Relaxed structures: Co2PtTe4

One point defect at a time was put into Co2PtTe4: Pt-on-Co antisite; Pt vacancy; Te interstitial. The perfect cell has 28 atoms. Its lattice was held, and the atoms relaxed.

Co2PtTe4 (Fd-3m), relaxed in r2SCAN:
{"group": "Fd-3m", "origin": 2, "cell": {"a": 10.745}, "sites": [["Co", "16d", 0, 0, 0.5], ["Pt", "8a", 0.125, 0.125, 0.125], ["Te", "32e", 0.0133, 0.0133, 0.7367]]}

Co2PtTe4 (Fd-3m), relaxed in PBEsol:
{"group": "Fd-3m", "origin": 2, "cell": {"a": 10.64}, "sites": [["Co", "16c", 0, 0, 0], ["Pt", "8b", 0.125, 0.125, 0.625], ["Te", "32e", 0.0137, 0.0137, 0.2363]]}

Co2PtTe4 (Fd-3m), relaxed in r2SCAN+rVV10:
{"group": "Fd-3m", "origin": 2, "cell": {"a": 10.697}, "sites": [["Co", "16c", 0, 0, 0], ["Pt", "8b", 0.125, 0.125, 0.625], ["Te", "32e", 0.0132, 0.0132, 0.2368]]}

A neutral Pt-on-Co antisite in Co2PtTe4 (Fd-3m), 28-atom cell, relaxed in r2SCAN:
{"group": "P2/m", "cell": {"a": 7.598, "b": 7.598, "c": 10.745, "beta": 90.0}, "sites": [["Co", "1a", 0, 0, 0], ["Co", "1f", 0, 0.5, 0.5], ["Co", "1h", 0.5, 0.5, 0.5], ["Co", "4o", 0.2456, 0.2513, 0.7477], ["Pt", "1d", 0.5, 0, 0], ["Pt", "2m", 0.2519, 0, 0.3763], ["Pt", "2n", 0.2522, 0.5, 0.1264], ["Te", "2m", 0.0237, 0, 0.7617], ["Te", "2m", 0.465, 0, 0.7522], ["Te", "2n", 0.0237, 0.5, 0.7348], ["Te", "2n", 0.4712, 0.5, 0.736], ["Te", "4o", 0.2382, 0.2313, 0.9831], ["Te", "4o", 0.2493, 0.2785, 0.5117]]}

A neutral Pt-on-Co antisite in Co2PtTe4 (Fd-3m), 28-atom cell, relaxed in PBEsol:
{"group": "P2/m", "cell": {"a": 7.524, "b": 7.524, "c": 10.64, "beta": 90.0}, "sites": [["Co", "1a", 0, 0, 0], ["Co", "1f", 0, 0.5, 0.5], ["Co", "1h", 0.5, 0.5, 0.5], ["Co", "4o", 0.245, 0.2517, 0.7475], ["Pt", "1d", 0.5, 0, 0], ["Pt", "2m", 0.2522, 0, 0.3766], ["Pt", "2n", 0.2526, 0.5, 0.1266], ["Te", "2m", 0.0238, 0, 0.7622], ["Te", "2m", 0.463, 0, 0.7515], ["Te", "2n", 0.0239, 0.5, 0.7342], ["Te", "2n", 0.47, 0.5, 0.7355], ["Te", "4o", 0.237, 0.2312, 0.9821], ["Te", "4o", 0.2493, 0.2794, 0.5122]]}

A neutral Pt-on-Co antisite in Co2PtTe4 (Fd-3m), 28-atom cell, relaxed in r2SCAN+rVV10:
{"group": "P2/m", "cell": {"a": 7.564, "b": 7.564, "c": 10.697, "beta": 90.0}, "sites": [["Co", "1a", 0, 0, 0], ["Co", "1f", 0, 0.5, 0.5], ["Co", "1h", 0.5, 0.5, 0.5], ["Co", "4o", 0.2454, 0.2514, 0.7477], ["Pt", "1d", 0.5, 0, 0], ["Pt", "2m", 0.2519, 0, 0.3763], ["Pt", "2n", 0.2525, 0.5, 0.1264], ["Te", "2m", 0.0234, 0, 0.7617], ["Te", "2m", 0.465, 0, 0.752], ["Te", "2n", 0.0233, 0.5, 0.7348], ["Te", "2n", 0.4712, 0.5, 0.736], ["Te", "4o", 0.2381, 0.2316, 0.9831], ["Te", "4o", 0.2493, 0.2784, 0.5117]]}

A neutral Pt vacancy in Co2PtTe4 (Fd-3m), 28-atom cell, relaxed in r2SCAN:
{"group": "P-4m2", "cell": {"a": 7.598, "c": 10.745}, "sites": [["Co", "4j", 0, 0.2514, 0.3735], ["Co", "4k", 0.2472, 0.5, 0.1255], ["Pt", "1c", 0.5, 0.5, 0.5], ["Pt", "2g", 0, 0.5, 0.75], ["Te", "4j", 0, 0.2236, 0.6117], ["Te", "4j", 0, 0.2757, 0.1369], ["Te", "4k", 0.2231, 0.5, 0.3606], ["Te", "4k", 0.2769, 0.5, 0.8879]]}

A neutral Pt vacancy in Co2PtTe4 (Fd-3m), 28-atom cell, relaxed in PBEsol:
{"group": "P-4m2", "cell": {"a": 7.524, "c": 10.64}, "sites": [["Co", "4j", 0, 0.2508, 0.3726], ["Co", "4k", 0.2465, 0.5, 0.1248], ["Pt", "1c", 0.5, 0.5, 0.5], ["Pt", "2g", 0, 0.5, 0.75], ["Te", "4j", 0, 0.2231, 0.6105], ["Te", "4j", 0, 0.2739, 0.1354], ["Te", "4k", 0.2222, 0.5, 0.3597], ["Te", "4k", 0.2783, 0.5, 0.8878]]}

A neutral Pt vacancy in Co2PtTe4 (Fd-3m), 28-atom cell, relaxed in r2SCAN+rVV10:
{"group": "P-4m2", "cell": {"a": 7.564, "c": 10.697}, "sites": [["Co", "4j", 0, 0.251, 0.373], ["Co", "4k", 0.2467, 0.5, 0.1251], ["Pt", "1c", 0.5, 0.5, 0.5], ["Pt", "2g", 0, 0.5, 0.7499], ["Te", "4j", 0, 0.2239, 0.6113], ["Te", "4j", 0, 0.2732, 0.1353], ["Te", "4k", 0.2231, 0.5, 0.3603], ["Te", "4k", 0.2769, 0.5, 0.8875]]}

A neutral Te interstitial in Co2PtTe4 (Fd-3m), 28-atom cell, relaxed in r2SCAN:
29
Lattice="-5.3727 0 5.3727 -5.3727 0 -5.3727 0 -10.7453 0" pbc="T T T"
Te -6.767 -9.397 -3.704
Pt -8.085 -2.766 -2.642
Te -4.087 -3.623 -1.672
Te -8.885 -9.488 -1.506
Te -6.758 -6.865 -1.472
Co -1.501 -3.965 -1.4
Co -3.977 -1.237 -1.411
Co -6.481 -9.433 -1.271
Te -4.032 -9.545 -1.164
Co -9.263 -6.915 -1.25
Te -6.524 -1.262 -1.22
Te -2.653 -6.071 -0.988
Pt -5.142 -5.363 -0.005
Te -6.434 -9.615 1.196
Te -9.53 -6.547 1.194
Te -1.224 -4.162 1.161
Co -9.446 -4.011 1.225
Te -4.113 -1.267 1.157
Co -6.655 -1.381 1.294
Co -3.897 -9.497 1.369
Co -1.377 -6.837 1.355
Te -6.858 -3.921 1.417
Te -9.208 -1.454 1.385
Te -3.935 -6.99 1.692
Pt -7.921 -7.998 2.597
Te -6.804 -1.479 3.827
Te -4.309 -4.318 4.096
Te -6.03 -8.076 4.399
Pt -5.314 -10.644 5.302

A neutral Te interstitial in Co2PtTe4 (Fd-3m), 28-atom cell, relaxed in PBEsol:
29
Lattice="-5.32 0 5.32 -5.32 0 -5.32 0 -10.64 0" pbc="T T T"
Te -6.678 -9.311 -3.672
Pt -8.009 -2.739 -2.606
Te -4.067 -3.575 -1.643
Te -8.77 -9.393 -1.484
Te -6.699 -6.811 -1.482
Co -1.498 -3.93 -1.374
Co -3.936 -1.205 -1.395
Co -6.381 -9.344 -1.261
Co -9.168 -6.835 -1.232
Te -6.456 -1.248 -1.194
Te -3.958 -9.433 -1.147
Te -2.644 -6.02 -0.97
Pt -5.151 -5.314 -0.003
Te -1.213 -4.13 1.148
Te -4.07 -1.246 1.147
Te -6.341 -9.528 1.185
Te -9.456 -6.459 1.181
Co -9.362 -3.959 1.224
Co -1.377 -6.769 1.295
Co -6.584 -1.371 1.291
Co -3.83 -9.396 1.359
Te -6.818 -3.877 1.419
Te -9.1 -1.446 1.382
Te -3.913 -6.919 1.677
Pt -7.85 -7.928 2.537
Te -6.747 -1.475 3.789
Te -4.283 -4.285 4.062
Te -5.962 -7.996 4.351
Pt -5.251 -10.575 5.234

A neutral Te interstitial in Co2PtTe4 (Fd-3m), 28-atom cell, relaxed in r2SCAN+rVV10:
29
Lattice="-5.3484 0 5.3484 -5.3484 0 -5.3484 0 -10.6969 0" pbc="T T T"
Te -6.73 -9.356 -3.686
Pt -8.051 -2.754 -2.626
Te -4.075 -3.605 -1.661
Te -8.839 -9.448 -1.495
Te -6.727 -6.832 -1.465
Co -1.496 -3.948 -1.393
Co -3.956 -1.227 -1.405
Co -6.444 -9.388 -1.264
Te -4.005 -9.496 -1.16
Co -9.222 -6.882 -1.243
Te -6.494 -1.257 -1.215
Te -2.646 -6.046 -0.985
Pt -5.125 -5.338 -0.003
Te -6.4 -9.573 1.192
Te -9.492 -6.515 1.189
Te -1.222 -4.144 1.157
Co -9.406 -3.992 1.22
Te -4.091 -1.263 1.153
Co -1.373 -6.803 1.346
Co -6.624 -1.376 1.289
Co -3.874 -9.453 1.363
Te -6.831 -3.905 1.41
Te -9.165 -1.447 1.378
Te -3.924 -6.956 1.685
Pt -7.886 -7.963 2.575
Te -6.771 -1.473 3.811
Te -4.293 -4.302 4.075
Te -6.003 -8.043 4.377
Pt -5.289 -10.599 5.276
